Relaxed structures from a DFT study of Hf(OEt)4 adsorbed on amorphous SiO2 with 4.1 F per nm²

They can include metastable forms and reference structures, such as a clean host or a free molecule. Learned potentials proposed many of the starting structures, and made any amorphous part.

A slab (C8F6H26HfO58Si29), relaxed in r2SCAN+rVV10 with the first 34 atoms held:
128
Lattice="12.0481 0 0 -0.1842 12.0409 0 0 0 34" pbc="T T F"
H 6.495 8.504 5
H 1.397 2.37 5.221
H 5.891 4.253 5.189
H 11.44 11.547 5.236
O 0.269 11.591 5.618
O 0.771 2.226 5.933
O 8.161 3.645 6.092
H 10.633 4.226 6.212
Si 6.606 3.958 6.436
Si 6.571 8.685 6.449
Si 0.771 0.764 6.654
O 7.192 10.182 6.744
H 2.94 4.14 6.884
Si 9.444 3.98 7.027
O 5.941 2.668 7.147
O 7.549 7.546 7.092
O 5.076 8.57 7.086
O 2.237 0.405 7.21
O 6.488 5.182 7.481
O 9.145 0.083 7.704
O 11.695 0.874 7.784
O 9.067 5.368 7.81
O 3.884 10.753 7.875
O 9.703 2.679 7.951
Si 7.654 6.183 7.968
Si 7.948 10.878 8
Si 3.326 0.06 8.346
Si 10.2 1.178 8.301
Si 4.285 9.267 8.312
O 8.806 9.659 8.647
O 2.967 8.441 8.835
O 6.863 11.426 9.101
O 5.329 9.28 9.562
O 2.308 11.819 9.685
Si 2.948 4.307 8.323
O 4.458 1.178 8.661
Si 5.32 2.545 8.652
O 2.801 5.867 8.666
O 1.747 3.406 8.93
O 4.34 3.78 8.972
O 7.33 6.484 9.524
Si 2.868 7.07 9.727
O 6.48 2.663 9.797
O 10.283 1.056 9.903
Si 9.204 9.511 10.217
O 11.655 3.25 10.359
Si 1.22 3.29 10.456
O 10.68 10.069 10.475
O 4.264 7.061 10.586
O 9.014 3.206 10.696
O 9.043 7.999 10.743
Si 7.114 11.522 10.698
Si 10.413 2.374 10.847
O 1.671 6.962 10.792
Si 7.582 2.491 10.961
Si 7.693 7.126 10.955
Si 5.015 8.456 10.957
Si 2.006 0.336 11.106
O 7.912 0.915 11.075
O 1.9 1.953 11.117
O 8.183 10.401 11.095
O 1.631 4.574 11.289
O 0.334 11.853 11.368
O 6.471 8.037 11.54
O 5.855 11.37 11.711
Si 11.417 10.651 11.784
O 3.995 9.317 11.895
H 4.099 3.542 11.992
O 8.025 5.963 12.025
Si 1.551 5.99 12.168
O 2.818 11.749 12.221
O 10.729 1.895 12.349
O 0.241 9.403 12.315
O 7.141 2.899 12.474
O -0.001 6.006 12.757
Si 3.374 10.4 12.947
O 10.368 11.31 12.857
C 4.026 3.328 13.06
O 2.068 7.424 13.136
H 4.138 2.253 13.208
H 1.863 3.288 13.158
Si 5.931 11.455 13.343
Si 10.304 0.776 13.42
O 2.559 5.226 13.409
F 9.339 4.249 13.483
Si 8.655 5.672 13.464
Si 1.107 8.704 13.483
C 2.708 3.792 13.615
H 4.85 3.833 13.571
Si 7.426 1.99 13.797
F 7.184 10.636 13.824
O 6.231 0.914 13.898
O 8.792 1.133 13.857
O 9.779 6.737 13.9
O 2.204 9.815 13.916
O 4.573 10.851 13.929
Si 11.382 6.63 14.091
F 7.507 5.659 14.531
O 4.936 7.717 14.515
O -0.048 8.09 14.46
F 11.217 0.941 14.691
H 2.65 3.636 14.69
H 6.911 8.224 14.665
Hf 3.383 6.627 14.831
F 7.332 2.926 15.051
F 11.666 5.672 15.317
C 5.995 8.299 15.258
H 5.772 9.359 15.388
H 4.507 3.182 15.922
O 4.054 5.175 15.872
O 2.255 7.515 16.083
H 6.418 6.6 16.521
C 4.303 4.009 16.614
C 6.183 7.657 16.615
H 6.388 4.384 16.999
H 0.508 7.879 17.06
H 7 8.152 17.146
H 3.397 3.75 17.178
H 5.276 7.759 17.22
C 1.553 7.652 17.294
C 5.475 4.18 17.557
H 1.22 5.547 17.592
H 1.965 8.511 17.837
H 5.623 3.262 18.13
C 1.652 6.393 18.13
H 5.295 4.999 18.254
H 2.695 6.165 18.358
H 1.11 6.516 19.07

A slab (C8F6H26HfO58Si29), relaxed in r2SCAN+rVV10 with the first 34 atoms held:
128
Lattice="12.0481 0 0 -0.1842 12.0409 0 0 0 34" pbc="T T F"
H 6.495 8.504 5
H 1.397 2.37 5.221
H 5.891 4.253 5.189
H 11.44 11.547 5.236
O 0.269 11.591 5.618
O 0.771 2.226 5.933
O 8.161 3.645 6.092
H 10.633 4.226 6.212
Si 6.606 3.958 6.436
Si 6.571 8.685 6.449
Si 0.771 0.764 6.654
O 7.192 10.182 6.744
H 2.94 4.14 6.884
Si 9.444 3.98 7.027
O 5.941 2.668 7.147
O 7.549 7.546 7.092
O 5.076 8.57 7.086
O 2.237 0.405 7.21
O 6.488 5.182 7.481
O 9.145 0.083 7.704
O 11.695 0.874 7.784
O 9.067 5.368 7.81
O 3.884 10.753 7.875
O 9.703 2.679 7.951
Si 7.654 6.183 7.968
Si 7.948 10.878 8
Si 3.326 0.06 8.346
Si 10.2 1.178 8.301
Si 4.285 9.267 8.312
O 8.806 9.659 8.647
O 2.967 8.441 8.835
O 6.863 11.426 9.101
O 5.329 9.28 9.562
O 2.308 11.819 9.685
Si 2.967 4.297 8.344
O 2.891 5.885 8.53
O 4.457 1.173 8.65
Si 5.333 2.527 8.649
O 4.358 3.763 8.974
O 1.778 3.566 9.172
O 7.231 6.495 9.479
Si 2.842 7.045 9.623
O 6.502 2.61 9.773
O 10.347 1.115 9.907
Si 9.206 9.441 10.236
O 1.452 6.932 10.441
O 11.645 3.359 10.521
O 4.17 7.013 10.569
Si 1.213 3.342 10.68
O 8.973 7.913 10.725
O 10.688 9.899 10.658
Si 7.116 11.471 10.709
O 8.973 3.182 10.778
Si 10.407 2.402 10.903
Si 7.612 7.062 10.922
Si 4.986 8.389 10.9
Si 7.55 2.419 10.98
Si 1.985 0.266 11.145
O 7.948 0.857 11.058
O 8.169 10.333 11.09
O 1.757 1.891 11.213
O 6.409 7.966 11.541
O 0.446 11.533 11.541
O 1.615 4.615 11.649
O 5.881 11.31 11.744
Si 1.107 6.177 11.836
O 3.997 9.278 11.78
O 7.802 5.782 11.888
Si 11.363 10.483 12.029
O 11.552 6.127 12.179
O 2.945 11.79 12.172
O 10.7 1.892 12.398
O 6.951 2.751 12.455
Si 3.351 10.343 12.803
O 11.87 9.23 12.911
O 10.27 11.341 12.897
O 1.719 7.123 13.013
Si 8.245 5.519 13.396
Si 5.885 11.311 13.381
Si 10.215 0.792 13.464
O 2.121 9.651 13.49
F 8.881 4.086 13.559
Si 11.006 6.244 13.699
Si 7.272 1.905 13.817
O 9.425 6.535 13.782
Si 1.022 8.449 13.794
O 8.693 1.144 13.867
F 7.102 10.46 13.903
O 4.516 10.659 13.892
O 6.152 0.76 13.968
F 11.334 4.874 14.425
F 7.03 5.667 14.368
H 2.024 4.35 14.5
O 11.769 7.4 14.525
F 11.088 0.957 14.765
H 3.997 8.023 14.795
F 7.101 2.856 15.053
H 2.863 3.028 15.322
C 2.577 4.079 15.402
H 3.486 4.681 15.445
O 1.417 8.512 15.49
H 2.774 10.069 15.668
C 3.807 8.173 15.859
H 8.241 7.691 15.977
C 2.62 9.078 16.085
H 8.883 5.267 16.308
H 3.642 7.199 16.322
H 4.698 8.625 16.298
H 0.812 3.693 16.577
C 1.725 4.298 16.634
Hf 0.17 7.129 16.656
O 1.371 5.658 16.764
O 10.444 6.459 16.87
C 8.149 7.198 16.947
C 9.118 6.038 17.052
H 7.122 6.844 17.055
H 2.391 9.172 17.146
H 2.271 3.998 17.536
H 8.35 7.933 17.728
H 9.035 5.561 18.035
O 0.429 8.229 18.209
H 10.329 9.813 18.547
H 0.71 10.05 19.089
C 0.183 9.104 19.274
C 10.748 9.361 19.449
H 10.221 8.425 19.641
H 0.604 8.672 20.189
H 10.57 10.039 20.286

A slab (C8F6H26HfO58Si29), relaxed in r2SCAN+rVV10 with the first 34 atoms held:
128
Lattice="12.0481 0 0 -0.1842 12.0409 0 0 0 34" pbc="T T F"
H 6.495 8.504 5
H 1.397 2.37 5.221
H 5.891 4.253 5.189
H 11.44 11.547 5.236
O 0.269 11.591 5.618
O 0.771 2.226 5.933
O 8.161 3.645 6.092
H 10.633 4.226 6.212
Si 6.606 3.958 6.436
Si 6.571 8.685 6.449
Si 0.771 0.764 6.654
O 7.192 10.182 6.744
H 2.94 4.14 6.884
Si 9.444 3.98 7.027
O 5.941 2.668 7.147
O 7.549 7.546 7.092
O 5.076 8.57 7.086
O 2.237 0.405 7.21
O 6.488 5.182 7.481
O 9.145 0.083 7.704
O 11.695 0.874 7.784
O 9.067 5.368 7.81
O 3.884 10.753 7.875
O 9.703 2.679 7.951
Si 7.654 6.183 7.968
Si 7.948 10.878 8
Si 3.326 0.06 8.346
Si 10.2 1.178 8.301
Si 4.285 9.267 8.312
O 8.806 9.659 8.647
O 2.967 8.441 8.835
O 6.863 11.426 9.101
O 5.329 9.28 9.562
O 2.308 11.819 9.685
Si 3.015 4.302 8.33
O 3.033 5.897 8.466
O 4.469 1.162 8.658
Si 5.355 2.513 8.656
O 4.379 3.743 8.991
O 1.802 3.609 9.153
O 7.332 6.45 9.527
Si 2.858 7.024 9.579
O 6.528 2.61 9.78
O 10.342 1.095 9.902
Si 9.178 9.466 10.221
O 1.411 6.79 10.273
O 11.731 3.276 10.543
O 10.652 10.039 10.478
O 4.134 7.037 10.597
O 9.034 3.172 10.734
Si 1.298 3.32 10.668
O 9.028 7.955 10.737
Si 7.102 11.485 10.709
Si 10.45 2.371 10.905
Si 4.991 8.397 10.919
Si 7.608 2.434 10.964
Si 7.702 7.046 10.988
Si 1.993 0.297 11.127
O 7.956 0.86 11.061
O 8.142 10.338 11.102
O 1.97 1.932 11.211
O 0.297 11.851 11.32
O 6.43 7.96 11.502
O 1.683 4.581 11.646
Si 1.138 6.12 11.729
O 5.848 11.358 11.739
Si 11.416 10.623 11.768
O 4.007 9.263 11.873
O 7.978 5.917 12.073
O 11.656 6.149 12.27
O 0.278 9.387 12.268
O 2.713 11.602 12.258
O 10.716 1.832 12.395
O 7.064 2.776 12.464
H 5.751 5.823 12.601
O 1.888 7.17 12.734
O 10.381 11.249 12.87
Si 3.333 10.267 12.952
F 9.179 4.173 13.321
Si 1.096 8.481 13.332
Si 10.284 0.703 13.447
Si 5.878 11.361 13.378
Si 8.463 5.571 13.641
C 5.613 5.771 13.675
O 8.752 1.028 13.847
Si 7.389 1.878 13.778
Si 11.179 6.539 13.797
O 9.595 6.765 13.804
H 4.042 7.209 13.775
H 5.007 4.896 13.906
O 2.255 9.471 13.876
F 7.08 10.476 13.873
O 4.51 10.752 13.941
O 6.199 0.812 13.963
H 5.66 7.885 14.071
C 5.008 7.027 14.246
O 6.905 5.539 14.301
O -0.037 7.853 14.31
F 11.151 0.861 14.747
F 11.606 5.344 14.732
F 7.328 2.842 15.039
H 4.2 2.927 15.139
H 2.9 5.075 15.092
H 4.848 6.924 15.321
F 8.813 5.159 15.416
H 1.923 3.753 15.74
C 2.803 4.373 15.923
C 4.045 3.513 16.057
O 5.184 4.291 16.309
Hf 6.993 4.906 16.472
H 2.634 4.946 16.836
H 3.919 2.793 16.875
H 6.515 1.391 17.258
O 6.863 6.612 17.306
H 6.202 8.537 17.392
H 8.923 2.053 17.493
H 4.239 7.016 17.743
O 7.768 3.72 17.76
C 6.279 7.656 18.041
C 6.977 1.494 18.242
C 8.161 2.442 18.18
H 7.292 0.505 18.58
C 4.911 7.267 18.566
H 6.222 1.873 18.933
H 6.946 7.917 18.869
H 4.471 8.089 19.134
H 8.629 2.526 19.168
H 4.988 6.396 19.219

A slab (C8F6H26HfO58Si29), relaxed in r2SCAN+rVV10 with the first 34 atoms held:
128
Lattice="12.0481 0 0 -0.1842 12.0409 0 0 0 34" pbc="T T F"
H 6.495 8.504 5
H 1.397 2.37 5.221
H 5.891 4.253 5.189
H 11.44 11.547 5.236
O 0.269 11.591 5.618
O 0.771 2.226 5.933
O 8.161 3.645 6.092
H 10.633 4.226 6.212
Si 6.606 3.958 6.436
Si 6.571 8.685 6.449
Si 0.771 0.764 6.654
O 7.192 10.182 6.744
H 2.94 4.14 6.884
Si 9.444 3.98 7.027
O 5.941 2.668 7.147
O 7.549 7.546 7.092
O 5.076 8.57 7.086
O 2.237 0.405 7.21
O 6.488 5.182 7.481
O 9.145 0.083 7.704
O 11.695 0.874 7.784
O 9.067 5.368 7.81
O 3.884 10.753 7.875
O 9.703 2.679 7.951
Si 7.654 6.183 7.968
Si 7.948 10.878 8
Si 3.326 0.06 8.346
Si 10.2 1.178 8.301
Si 4.285 9.267 8.312
O 8.806 9.659 8.647
O 2.967 8.441 8.835
O 6.863 11.426 9.101
O 5.329 9.28 9.562
O 2.308 11.819 9.685
Si 2.99 4.29 8.337
O 3.003 5.886 8.473
O 4.476 1.158 8.66
Si 5.356 2.517 8.658
O 4.358 3.731 8.992
O 1.771 3.605 9.168
O 7.312 6.466 9.518
Si 2.852 7.023 9.578
O 6.551 2.645 9.755
O 10.316 1.061 9.899
Si 9.197 9.498 10.222
O 1.411 6.794 10.296
O 10.681 10.027 10.49
O 11.735 3.183 10.647
O 4.133 7.036 10.585
Si 1.297 3.294 10.693
O 9.01 7.982 10.743
Si 7.099 11.502 10.708
O 9.062 3.155 10.792
Si 4.975 8.4 10.92
Si 10.437 2.269 10.985
Si 7.599 2.471 10.976
Si 7.67 7.097 10.952
Si 2.018 0.295 11.135
O 7.898 0.889 11.09
O 8.168 10.377 11.098
O 2.022 1.929 11.226
O 0.326 11.851 11.331
O 6.41 7.961 11.523
O 1.687 4.57 11.659
O 5.841 11.326 11.72
Si 1.173 6.116 11.752
Si 11.431 10.635 11.788
O 3.998 9.256 11.877
O 7.987 5.936 12.025
O 11.695 6.124 12.341
O 0.305 9.39 12.286
O 2.747 11.613 12.269
O 10.639 1.675 12.441
O 7.024 2.897 12.434
O 1.919 7.172 12.752
O 10.411 11.227 12.89
Si 3.372 10.281 12.963
Si 1.149 8.502 13.339
Si 5.9 11.42 13.357
Si 8.511 5.719 13.518
Si 10.203 0.617 13.655
F 9.133 4.276 13.651
Si 7.304 2.021 13.787
H 0.067 2.79 13.807
O 6.146 0.893 13.873
O 8.707 1.269 13.871
Si 11.279 6.549 13.865
O 9.684 6.756 13.919
O 2.301 9.485 13.892
F 7.143 10.605 13.87
O 4.562 10.753 13.941
H 1.261 1.493 14.042
O 0.035 7.873 14.354
C 0.442 2.048 14.508
F 7.338 5.874 14.539
O 11.412 1.101 14.762
F 11.67 5.368 14.836
F 7.103 2.98 15.014
F 9.607 11.593 15.085
H 1.64 3.442 15.575
H 9.441 8.865 15.676
C 0.877 2.695 15.798
H 3.136 0.179 15.917
O 1.079 11.434 16.157
H 0.04 3.198 16.28
H 2.886 10.492 16.256
Hf 11.243 11.656 16.428
H 1.303 1.968 16.489
C 2.438 11.456 16.516
C 9.819 8.81 16.704
H 10.408 7.888 16.791
O 10.669 9.904 16.945
H 8.023 7.924 17.492
H 8.058 9.691 17.573
C 8.662 8.789 17.681
O 11.119 0.736 17.936
C 2.611 11.739 17.995
H 2.358 0.664 18.259
H 3.67 11.758 18.261
H 2.119 10.966 18.588
H 9.027 8.735 18.709
C 10.837 1.014 19.286
H 10.118 1.839 19.322
H 9.177 11.503 19.529
H 11.758 1.359 19.769
H 10.818 11.015 19.964
C 10.103 11.838 20.001
H 10.079 0.032 21.047

A slab (C8F6H26HfO58Si29), relaxed in r2SCAN+rVV10 with the first 34 atoms held:
128
Lattice="12.0481 0 0 -0.1842 12.0409 0 0 0 34" pbc="T T F"
H 6.495 8.504 5
H 1.397 2.37 5.221
H 5.891 4.253 5.189
H 11.44 11.547 5.236
O 0.269 11.591 5.618
O 0.771 2.226 5.933
O 8.161 3.645 6.092
H 10.633 4.226 6.212
Si 6.606 3.958 6.436
Si 6.571 8.685 6.449
Si 0.771 0.764 6.654
O 7.192 10.182 6.744
H 2.94 4.14 6.884
Si 9.444 3.98 7.027
O 5.941 2.668 7.147
O 7.549 7.546 7.092
O 5.076 8.57 7.086
O 2.237 0.405 7.21
O 6.488 5.182 7.481
O 9.145 0.083 7.704
O 11.695 0.874 7.784
O 9.067 5.368 7.81
O 3.884 10.753 7.875
O 9.703 2.679 7.951
Si 7.654 6.183 7.968
Si 7.948 10.878 8
Si 3.326 0.06 8.346
Si 10.2 1.178 8.301
Si 4.285 9.267 8.312
O 8.806 9.659 8.647
O 2.967 8.441 8.835
O 6.863 11.426 9.101
O 5.329 9.28 9.562
O 2.308 11.819 9.685
Si 3.015 4.293 8.33
O 3.006 5.889 8.46
O 4.47 1.164 8.658
Si 5.359 2.514 8.659
O 4.388 3.751 8.988
O 1.814 3.577 9.152
O 7.312 6.455 9.519
Si 2.852 7.02 9.571
O 6.542 2.613 9.775
O 10.359 1.113 9.904
Si 9.191 9.481 10.223
O 1.411 6.792 10.282
O 10.661 10.038 10.516
O 11.748 3.3 10.562
O 4.14 7.024 10.571
Si 1.321 3.316 10.677
O 9.017 7.962 10.735
Si 7.105 11.49 10.709
O 9.042 3.188 10.76
Si 10.466 2.388 10.909
Si 4.976 8.387 10.919
Si 7.611 2.438 10.974
Si 7.673 7.081 10.954
Si 2.013 0.272 11.144
O 7.963 0.864 11.059
O 8.142 10.338 11.097
O 1.953 1.909 11.222
O 0.347 11.771 11.414
O 6.414 7.946 11.519
O 1.756 4.585 11.627
Si 1.2 6.124 11.75
O 5.856 11.346 11.735
O 4.005 9.223 11.895
Si 11.389 10.6 11.85
O 7.993 5.919 12.024
O 2.813 11.587 12.202
O 11.724 6.029 12.333
O 10.723 1.865 12.405
O 0.122 9.303 12.414
O 7.067 2.802 12.461
O 1.897 7.226 12.729
O 10.312 11.298 12.861
Si 3.365 10.267 12.96
Si 1.07 8.482 13.438
Si 5.905 11.362 13.376
Si 10.252 0.747 13.457
Si 8.525 5.646 13.507
F 9.123 4.187 13.583
H 3.391 1.687 13.661
Si 7.347 1.927 13.812
O 6.183 0.82 13.937
O 8.734 1.1 13.866
Si 11.314 6.361 13.88
O 9.723 6.634 13.937
O 2.251 9.512 13.887
F 7.144 10.521 13.863
O 4.565 10.699 13.944
H 1.098 2.646 13.972
O 0.097 7.631 14.436
F 7.351 5.777 14.53
C 2.911 1.685 14.647
H 2.342 3.763 14.559
C 1.876 2.789 14.726
F 11.128 0.913 14.755
F 11.651 5.12 14.788
H 10.168 9.259 14.845
O 2.33 0.419 14.861
F 7.225 2.883 15.046
O -0.095 10.202 15.193
H 3.705 1.852 15.386
C 10.644 9.865 15.622
H 1.393 2.798 15.705
H 10.05 10.782 15.725
H 4.193 8.948 16.122
Hf 1.34 11.21 16.098
H 2.185 7.449 16.258
H 11.258 8.209 16.858
C 10.657 9.115 16.94
O 2.632 10.027 16.884
C 3.535 8.963 17
C 2.809 7.638 17.134
H 10.986 2.125 17.184
H 3.522 6.817 17.231
H 9.642 8.837 17.232
O 0.703 0.129 17.52
H 10.137 0.671 17.72
H 11.078 9.739 17.733
H 4.169 9.134 17.879
C 10.816 1.465 18.036
H 2.163 7.645 18.013
C 0.077 0.878 18.525
H 0.756 1.678 18.845
H 10.335 2.037 18.831
H 11.953 0.231 19.394

A slab (C8F6H26HfO58Si29), relaxed in r2SCAN+rVV10 with the first 34 atoms held:
128
Lattice="12.0481 0 0 -0.1842 12.0409 0 0 0 34" pbc="T T F"
H 6.495 8.504 5
H 1.397 2.37 5.221
H 5.891 4.253 5.189
H 11.44 11.547 5.236
O 0.269 11.591 5.618
O 0.771 2.226 5.933
O 8.161 3.645 6.092
H 10.633 4.226 6.212
Si 6.606 3.958 6.436
Si 6.571 8.685 6.449
Si 0.771 0.764 6.654
O 7.192 10.182 6.744
H 2.94 4.14 6.884
Si 9.444 3.98 7.027
O 5.941 2.668 7.147
O 7.549 7.546 7.092
O 5.076 8.57 7.086
O 2.237 0.405 7.21
O 6.488 5.182 7.481
O 9.145 0.083 7.704
O 11.695 0.874 7.784
O 9.067 5.368 7.81
O 3.884 10.753 7.875
O 9.703 2.679 7.951
Si 7.654 6.183 7.968
Si 7.948 10.878 8
Si 3.326 0.06 8.346
Si 10.2 1.178 8.301
Si 4.285 9.267 8.312
O 8.806 9.659 8.647
O 2.967 8.441 8.835
O 6.863 11.426 9.101
O 5.329 9.28 9.562
O 2.308 11.819 9.685
Si 3.022 4.293 8.328
O 3.038 5.888 8.462
O 4.471 1.16 8.657
Si 5.364 2.507 8.664
O 4.387 3.739 8.998
O 1.806 3.589 9.137
O 7.333 6.449 9.53
Si 2.861 7.021 9.567
O 6.522 2.587 9.812
O 10.333 1.082 9.9
O 1.407 6.799 10.243
Si 9.184 9.466 10.216
O 11.714 3.248 10.505
O 10.65 10.055 10.468
Si 1.276 3.304 10.643
O 4.139 7.031 10.58
O 9.042 7.952 10.718
Si 7.101 11.461 10.711
O 9.026 3.159 10.763
Si 10.441 2.353 10.906
Si 4.989 8.393 10.917
Si 7.615 2.389 10.989
Si 7.706 7.064 10.986
Si 1.993 0.294 11.128
O 7.984 0.822 11.055
O 8.133 10.31 11.104
O 1.965 1.931 11.209
O 0.297 11.852 11.323
O 6.43 7.971 11.505
O 1.62 4.58 11.608
Si 1.102 6.125 11.688
O 5.849 11.345 11.746
H 6.023 4.889 11.833
Si 11.418 10.619 11.764
O 4 9.239 11.881
H 3.806 4.172 12.1
O 8 5.968 12.092
O 11.609 6.17 12.184
O 0.273 9.373 12.248
O 2.711 11.589 12.254
O 10.716 1.829 12.399
O 7.106 2.683 12.503
H 5.191 6.156 12.733
O 1.865 7.144 12.716
C 5.546 5.127 12.78
O 10.391 11.241 12.876
C 4.392 4.192 13.016
Si 3.317 10.248 12.953
H 4.725 3.177 13.226
Si 1.072 8.453 13.316
Si 5.884 11.312 13.387
Si 10.322 0.696 13.464
F 9.038 4.198 13.625
Si 8.259 5.605 13.706
Si 11.131 6.502 13.723
Si 7.423 1.829 13.844
H 3.736 4.52 13.823
O 6.544 5.062 13.825
O 9.564 6.693 13.806
O 8.805 1.009 13.92
O 2.228 9.45 13.865
F 7.062 10.381 13.858
O 4.498 10.727 13.941
O 6.252 0.739 14.007
O -0.081 7.815 14.266
H 3.446 1.571 14.363
F 11.62 5.291 14.618
F 11.243 0.852 14.727
H 3.879 7.518 14.804
F 7.316 2.78 15.119
H 5.463 8.21 15.19
C 3.247 1.523 15.435
O 7.971 5.755 15.413
H 2.239 1.128 15.579
H 2.633 3.582 15.615
C 4.61 7.659 15.61
H 8.716 8.359 15.631
H 3.962 0.832 15.882
O 4.653 3.43 15.932
Hf 6.025 4.772 15.914
O 5.054 6.394 16.04
C 3.361 2.895 16.069
H 9.866 6.166 16.163
C 8.826 6.353 16.422
H 3.662 9.416 16.403
C 8.524 7.825 16.563
H 7.48 7.972 16.848
C 3.992 8.437 16.751
H 3.122 2.834 17.137
H 3.132 7.901 17.156
H 8.606 5.815 17.343
H 9.152 8.257 17.344
F 6.843 4.509 17.634
H 4.717 8.577 17.554

The free adsorbate (C8H20HfO4), relaxed in r2SCAN+rVV10:
33
C8H20HfO4
Hf -0.58 -0.003 -0.305
C -2.992 1.083 2.475
C -3.062 1.633 1.063
O -2.057 1.094 0.254
H -3.782 1.509 3.096
H -3.105 -0.002 2.466
H -2.028 1.322 2.928
H -4.039 1.406 0.618
H -2.96 2.726 1.078
C 2.023 -1.649 2.261
C 0.538 -1.928 2.135
O -0.048 -1.121 1.156
H 2.192 -0.605 2.528
H 2.529 -1.847 1.315
H 2.47 -2.281 3.032
H 0.037 -1.745 3.094
H 0.372 -2.982 1.879
C -0.034 -1.313 -3.936
C -1.202 -1.703 -3.05
O -1.112 -1.097 -1.793
H -0.008 -0.23 -4.077
H 0.909 -1.621 -3.481
H -0.117 -1.788 -4.916
H -1.229 -2.792 -2.92
H -2.148 -1.41 -3.522
C 2.95 1.884 0.147
C 1.962 1.993 -0.997
O 0.887 1.116 -0.823
H 3.788 2.569 -0.001
H 2.465 2.132 1.093
H 3.341 0.868 0.219
H 1.581 3.019 -1.072
H 2.459 1.761 -1.947
